Relaxed surfaces of La4Cu2Si3PdClH (R3m)

Miller indices refer to the conventional cell with roughly a = 4.2 Å, c = 49.2 Å. A slab's termination, or an adsorbate's site, needn't be the most stable one. Unless it was free, the lattice is the bulk crystal's, which may come from another functional.

A (0 1 -1 11) slab (4 Cl, 8 Cu, 4 H, 16 La, 4 Pd and 12 Si atoms, net moment 1.2 μB), relaxed in r2SCAN with the first 17 atoms held:
48
Lattice="4.2029 0 0 2.1015 21.3789 0 0 0 26.7437" pbc="T T F"
La 4.203 18.393 11.351
La 2.101 12.804 11.544
Si 2.101 5.047 11.557
Si 2.101 20.855 11.765
Pd 4.203 15.147 11.863
H 2.101 11.036 13.237
Cu 2.101 3.6 13.507
Cu 2.101 19.292 13.622
La 4.203 5.817 13.725
Si 4.203 13.746 13.849
La 2.101 0.314 13.988
Cl 2.101 8.127 14.019
La 2.101 16.121 14.194
Si 4.203 2.775 14.401
La 4.203 10.532 14.387
Si 4.203 18.582 14.608
Pd 2.101 12.875 14.706
Cl 2.101 12.997 7.612
Si 4.203 18.33 8.238
Cu 4.203 2.398 8.25
Cu 2.101 8.427 8.263
La 2.101 5.007 8.475
La 4.203 10.693 8.495
La 2.101 20.623 8.514
Si 4.203 7.38 8.705
La 4.203 15.119 8.766
Si 2.101 1.79 8.894
Pd 2.101 17.41 8.887
H 4.203 12.765 9.907
Cu 2.101 0.144 10.714
Cu 4.203 5.874 10.657
Si 2.101 15.975 10.886
La 2.101 8.14 10.975
La 4.203 2.602 11.212
Cl 4.203 10.314 11.376
H 4.203 8.658 16.035
Cu 4.203 1.233 16.295
La 2.101 3.483 16.534
Cu 4.203 17.074 16.489
Si 2.101 11.43 16.643
Cl 4.203 5.801 16.845
La 2.101 19.507 16.92
Si 2.101 0.446 17.022
La 4.203 13.946 16.993
La 2.101 8.414 17.127
Si 2.101 16.351 17.224
Pd 4.203 10.965 17.643
H 2.101 7.62 19.076

A (10-14) slab (3 Cl, 6 Cu, 3 H, 12 La, 3 Pd and 9 Si atoms, net moment 0.6 μB), relaxed in r2SCAN with the first 14 atoms held:
36
Lattice="4.2029 0 0 0 17.3923 0 0 0 25.5932" pbc="T T F"
La 0 0.006 10.783
Cu 2.101 2.521 11.315
Cl 0 6.563 11.404
Pd 2.101 10.875 11.415
La 0 13.342 11.961
H 2.101 8.615 12.072
Si 0 2.777 12.504
Cu 2.101 15.717 12.535
La 2.101 4.993 13.124
La 0 9.265 13.146
Si 2.101 11.692 13.704
Si 0 16.114 13.683
La 2.101 1.022 14.278
Cu 0 3.537 14.811
H 0 7.979 8.088
Pd 0 9.725 8.116
Cu 0 1.448 8.197
Cl 2.101 5.672 8.396
La 2.101 12.364 8.637
Si 2.101 1.759 9.092
Cu 0 14.699 9.33
La 0 3.97 9.54
La 2.101 8.318 9.61
Si 0 10.853 10.182
Si 2.101 15.021 10.181
Cl 2.101 7.693 14.89
Pd 0 11.71 14.859
La 2.101 14.35 15.676
Si 2.101 3.908 16.041
Cu 0 16.806 16.013
La 0 6.076 16.428
La 2.101 10.263 16.815
Si 0 12.424 17.117
Si 2.101 17.331 17.058
H 0 8.541 17.163
La 0 1.934 17.63

A (10-11) slab (3 Cl, 6 Cu, 3 H, 12 La, 3 Pd and 9 Si atoms, net moment 1.4 μB), relaxed in r2SCAN with the first 14 atoms held:
36
Lattice="4.2029 0 0 -2.1015 16.7455 0 0 0 26.2248" pbc="T T F"
La 0 2.116 11.144
La 2.101 14.649 11.45
La 2.101 10.414 11.758
Cu 2.101 4.465 12.19
Cu 2.101 0.106 12.507
Si 0 12.671 12.81
Cl 0 8.399 13.121
Si 0 4.466 13.406
Si 0 0.254 13.712
Pd 2.101 12.614 14.031
H 2.101 10.266 14.202
La 2.101 6.504 14.475
La 2.101 2.38 14.774
La 0 14.912 15.081
La 0 14.445 8.081
La 0 10.244 8.415
Cu 0 4.121 8.924
Si 2.101 12.304 8.962
Cu 2.101 16.478 9.107
Cl 2.101 8.217 9.303
Si 2.101 4.28 9.848
Si 0 16.683 10.095
Pd 0 12.454 10.332
H 0 9.897 10.632
La 0 6.296 10.799
La 0 10.633 15.376
Cu 0 4.714 15.81
Cu 0 0.406 16.135
Si 2.101 12.906 16.483
Cl 2.101 8.599 16.735
Si 2.101 4.742 17.082
Si 2.101 0.719 17.249
Pd 0 12.439 17.492
La 0 6.73 17.841
H 0 10.837 18.014
La 0 2.515 18.254
